Relaxed structures: R-3m NaRhO2(10-11) on Cmcm CaSO4(001)

4 cells of NaRhO2(10-11) on 3 of CaSO4(001), with [1-210] along [010]; the film is strained by +1.5% and −0.7% in the plane and −0.2% along its normal. The learned potential PET-MAD placed the film on the substrate, for up to three pairs of terminations. DFT then relaxed up to 6 Å on each side of the interface, with the rest of the substrate held and the rest of the film rigid, and the same atoms of each slab alone.

The interface (18 Ca, 28 Na, 128 O, 28 Rh and 18 S atoms), relaxed in r2SCAN+rVV10:
220
Lattice="-4.1084 4.6169 0 -5.7284 -9.2339 0 0 0 53.76" pbc="T T F"
O -5.979 -3.744 6.925
O -5.439 0.873 6.925
O -0.79 0.873 6.925
O -6.846 -6.206 8.037
O -8.076 -3.164 8.043
O -3.428 -3.164 8.043
O -6.306 -1.589 8.037
O -1.658 -1.589 8.037
O -2.888 1.453 8.043
Ca -4.59 -5.302 8.146
S -6.593 -3.049 8.055
S -1.944 -3.049 8.055
Ca -4.05 -0.685 8.146
S -1.405 1.568 8.055
Ca -3.51 3.932 8.146
O -6.045 -3.658 9.301
O -5.505 0.959 9.301
O -0.857 0.959 9.301
O -4.339 -5.573 10.413
O -3.799 -0.956 10.413
O -3.259 3.661 10.413
O -6.93 -6.093 11.606
Ca -5.799 -3.93 11.59
O -8.171 -3.06 11.605
O -3.522 -3.06 11.605
S -7.861 -1.615 11.602
S -3.213 -1.615 11.602
O -6.39 -1.476 11.606
O -1.742 -1.476 11.606
Ca -5.259 0.687 11.59
Ca -0.611 0.687 11.59
O -2.982 1.557 11.605
S -2.673 3.002 11.602
O -4.347 -5.563 12.778
O -3.807 -0.946 12.778
O -3.267 3.671 12.778
O -6.03 -3.671 13.905
O -5.49 0.946 13.905
O -0.842 0.946 13.905
O -6.851 -6.185 15.084
Ca -4.575 -5.307 15.084
O -8.086 -3.148 15.084
O -3.438 -3.148 15.084
S -6.618 -3.011 15.084
S -1.969 -3.011 15.084
O -6.311 -1.568 15.084
O -1.662 -1.568 15.084
Ca -4.035 -0.69 15.084
O -2.898 1.469 15.084
S -1.429 1.606 15.084
Ca -3.495 3.927 15.084
O -6.03 -3.671 16.264
O -5.49 0.946 16.264
O -0.842 0.946 16.264
O -4.347 -5.563 17.39
O -3.807 -0.946 17.39
O -3.267 3.671 17.39
O -6.939 -6.086 18.57
Ca -5.802 -3.927 18.57
O -8.175 -3.049 18.57
O -3.526 -3.049 18.57
S -7.868 -1.606 18.57
S -3.219 -1.606 18.57
O -6.399 -1.469 18.57
O -1.751 -1.469 18.57
Ca -5.262 0.69 18.57
Ca -0.614 0.69 18.57
O -2.986 1.568 18.57
S -2.679 3.011 18.57
O -4.347 -5.563 19.75
O -3.807 -0.946 19.75
O -3.267 3.671 19.75
O -6.03 -3.671 20.876
O -5.49 0.946 20.876
O -0.842 0.946 20.876
O -6.851 -6.175 22.049
O -3.45 -3.144 22.041
O -1.67 -1.553 22.034
Ca -4.064 -0.678 21.996
O -2.909 1.484 22.047
S -1.437 1.616 22.05
Ca -9.227 -5.301 22.053
Ca -4.569 -5.314 22.092
O -8.093 -3.166 22.064
S -6.619 -3.025 22.075
S -1.98 -2.998 22.05
O -6.32 -1.575 22.078
O -5.497 0.967 23.238
O -0.851 0.953 23.238
O -6.037 -3.691 23.263
O -3.806 -0.939 24.212
O -4.394 -5.718 24.394
O -8.924 -5.476 24.371
O -3.499 -3.038 25.438
S -3.231 -1.577 25.409
O -1.755 -1.424 25.434
Ca -5.251 0.699 25.52
Ca -0.637 0.718 25.496
O -3.011 1.611 25.519
S -8.436 -6.172 25.587
O -6.396 -1.491 25.577
O -6.957 -6.066 25.691
Ca -5.819 -3.91 25.703
S -7.883 -1.544 25.667
O -8.224 -2.985 25.912
O -3.864 -0.918 26.557
O -4.266 -5.283 26.723
O -3.377 3.695 26.734
Na -8.364 -4.146 28.35
Na -3.448 -1.879 28.481
O -6.104 -4.176 28.729
O -1.26 -1.955 28.944
O -8.219 -2.039 29.049
O -3.285 0.345 28.986
Rh -4.324 -4.763 29.564
Rh -6.379 -2.4 29.613
Rh -1.48 -0.085 29.628
Rh -3.537 2.201 29.616
O -7.34 -7.367 30.344
O -9.34 -5.047 30.319
O -4.408 -2.756 30.315
O -6.549 -0.477 30.343
Na -7.062 -5.152 30.744
Na -2.159 -2.872 30.848
Na -5.125 -7.431 30.889
Na -4.302 -0.482 30.862
O -4.806 -5.117 31.491
O -6.83 -2.838 31.516
O -1.911 -0.514 31.537
O -3.988 1.802 31.526
Rh -4.958 -3.219 32.237
Rh -7.036 -0.923 32.254
Rh -2.106 1.4 32.256
Rh -4.145 3.715 32.252
O -5.929 -8.204 32.963
O -7.977 -5.902 32.955
O -3.064 -3.604 32.954
O -5.127 -1.288 32.955
Na -5.713 -5.943 33.572
Na -7.76 -3.648 33.564
Na -2.844 -1.335 33.568
Na -4.897 0.977 33.583
O -5.5 -3.7 34.207
O -7.555 -1.392 34.207
O -2.636 0.917 34.207
O -4.69 3.225 34.207
Rh -3.583 -4.055 34.909
Rh -5.637 -1.746 34.909
Rh -0.719 0.562 34.909
Rh -2.773 2.871 34.909
O -6.585 -6.72 35.609
O -8.64 -4.412 35.609
O -3.721 -2.103 35.609
O -5.776 0.205 35.609
Na -4.323 -6.783 36.231
Na -6.377 -4.474 36.231
Na -1.459 -2.166 36.231
Na -3.513 0.143 36.231
O -4.116 -4.536 36.853
O -6.17 -2.228 36.853
O -1.251 0.081 36.853
O -3.306 2.389 36.853
Rh -7.117 -7.199 37.555
Rh -9.171 -4.891 37.555
Rh -4.252 -2.582 37.555
Rh -6.307 -0.274 37.555
O -5.201 -7.556 38.255
O -7.255 -5.248 38.255
O -2.337 -2.939 38.255
O -4.391 -0.631 38.255
Na -4.992 -5.31 38.878
Na -7.047 -3.002 38.878
Na -2.128 -0.693 38.878
Na -4.182 1.615 38.878
O -4.785 -3.064 39.5
O -6.839 -0.755 39.5
O -1.921 1.553 39.5
O -3.975 3.861 39.5
Rh -5.732 -8.035 40.201
Rh -7.786 -5.727 40.201
Rh -2.868 -3.418 40.201
Rh -4.922 -1.11 40.201
O -5.87 -6.084 40.901
O -7.925 -3.776 40.901
O -3.006 -1.467 40.901
O -5.06 0.841 40.901
Na -5.663 -3.836 41.512
Na -7.716 -1.526 41.523
Na -2.797 0.783 41.523
Na -4.853 3.089 41.512
O -6.266 -8.515 42.153
O -8.326 -6.202 42.153
O -3.408 -3.894 42.153
O -5.456 -1.59 42.153
Rh -6.421 -6.574 42.848
Rh -8.458 -4.256 42.838
Rh -3.54 -1.948 42.838
Rh -5.611 0.352 42.848
O -4.523 -6.942 43.555
O -6.561 -4.648 43.557
O -1.643 -2.34 43.557
O -3.713 -0.017 43.555
Na -6.267 -2.365 44.229
Na -1.349 -0.056 44.229
Na -4.286 -4.616 44.251
Na -3.476 2.309 44.251
O -6.965 -7.034 44.822
O -8.952 -4.714 44.77
O -4.033 -2.405 44.77
O -6.155 -0.109 44.822
Rh -4.988 -7.38 45.456
Rh -7.02 -5.023 45.478
Rh -2.102 -2.714 45.478
Rh -4.178 -0.454 45.456
O -7.261 -3.154 46.131
O -2.343 -0.846 46.131
O -5.213 -5.527 46.187
O -4.403 1.398 46.187
Na -7.167 -1.001 46.769
Na -2.249 1.307 46.769

The strained slab of R-3m NaRhO2(10-11) alone (28 Na, 56 O and 28 Rh atoms), relaxed in r2SCAN+rVV10:
112
Lattice="-4.1084 4.6169 0 -5.7284 -9.2339 0 0 0 32" pbc="T T F"
Na -8.359 -4.21 6.77
Na -3.44 -1.901 6.77
O -6.166 -4.278 7.341
O -1.248 -1.97 7.341
O -8.216 -2.033 7.4
O -3.298 0.275 7.4
Rh -4.365 -4.79 8.053
Rh -6.403 -2.441 8.068
Rh -1.484 -0.133 8.068
Rh -3.555 2.136 8.053
O -9.352 -5.1 8.753
O -4.433 -2.791 8.753
O -6.551 -0.496 8.786
O -1.632 1.812 8.786
Na -5.125 -7.456 9.283
Na -7.097 -5.21 9.256
Na -2.179 -2.901 9.256
Na -4.316 -0.531 9.283
O -4.81 -5.162 9.972
O -6.848 -2.866 9.971
O -1.929 -0.558 9.971
O -3.999 1.763 9.972
Rh -4.969 -3.252 10.693
Rh -7.038 -0.952 10.7
Rh -2.12 1.357 10.7
Rh -4.159 3.674 10.694
O -5.94 -8.244 11.399
O -7.989 -5.941 11.399
O -3.07 -3.633 11.399
O -5.13 -1.319 11.399
Na -5.717 -5.984 12.022
Na -7.771 -3.678 12.008
Na -2.853 -1.37 12.008
Na -4.907 0.941 12.022
O -5.507 -3.733 12.653
O -7.561 -1.425 12.653
O -2.642 0.883 12.653
O -4.697 3.192 12.653
Rh -3.589 -4.088 13.354
Rh -5.643 -1.78 13.354
Rh -0.725 0.529 13.354
Rh -2.779 2.837 13.354
O -6.592 -6.753 14.055
O -8.646 -4.445 14.055
O -3.728 -2.137 14.055
O -5.782 0.172 14.055
Na -4.329 -6.816 14.677
Na -6.383 -4.508 14.677
Na -1.465 -2.199 14.677
Na -3.519 0.109 14.677
O -4.122 -4.569 15.299
O -6.176 -2.261 15.299
O -1.258 0.047 15.299
O -3.312 2.356 15.299
Rh -7.123 -7.233 16.001
Rh -9.177 -4.924 16.001
Rh -4.259 -2.616 16.001
Rh -6.313 -0.307 16.001
O -5.207 -7.59 16.701
O -7.261 -5.281 16.701
O -2.343 -2.973 16.701
O -4.397 -0.664 16.701
Na -4.999 -5.344 17.323
Na -7.053 -3.035 17.323
Na -2.135 -0.727 17.323
Na -4.189 1.582 17.323
O -4.791 -3.097 17.945
O -6.846 -0.789 17.945
O -1.927 1.52 17.945
O -3.981 3.828 17.945
Rh -5.738 -8.069 18.647
Rh -7.793 -5.76 18.647
Rh -2.874 -3.452 18.647
Rh -4.928 -1.143 18.647
O -5.877 -6.117 19.347
O -7.931 -3.809 19.347
O -3.013 -1.5 19.347
O -5.067 0.808 19.347
Na -5.669 -3.87 19.958
Na -7.722 -1.559 19.969
Na -2.804 0.749 19.969
Na -4.859 3.056 19.958
O -6.272 -8.549 20.599
O -8.332 -6.235 20.598
O -3.414 -3.927 20.598
O -5.463 -1.623 20.599
Rh -6.428 -6.607 21.294
Rh -8.465 -4.29 21.284
Rh -3.546 -1.981 21.284
Rh -5.618 0.319 21.294
O -4.53 -6.975 22.001
O -6.568 -4.681 22.003
O -1.649 -2.373 22.003
O -3.72 -0.05 22.001
Na -4.292 -4.65 22.696
Na -6.274 -2.398 22.675
Na -1.355 -0.09 22.675
Na -3.482 2.276 22.696
O -8.958 -4.747 23.215
O -4.04 -2.439 23.215
O -6.971 -7.067 23.268
O -6.161 -0.142 23.268
Rh -4.995 -7.413 23.902
Rh -7.027 -5.056 23.924
Rh -2.108 -2.748 23.924
Rh -4.185 -0.487 23.902
O -5.219 -5.561 24.633
O -7.268 -3.187 24.576
O -2.349 -0.879 24.576
O -4.409 1.365 24.633
Na -7.174 -1.034 25.214
Na -2.255 1.274 25.214
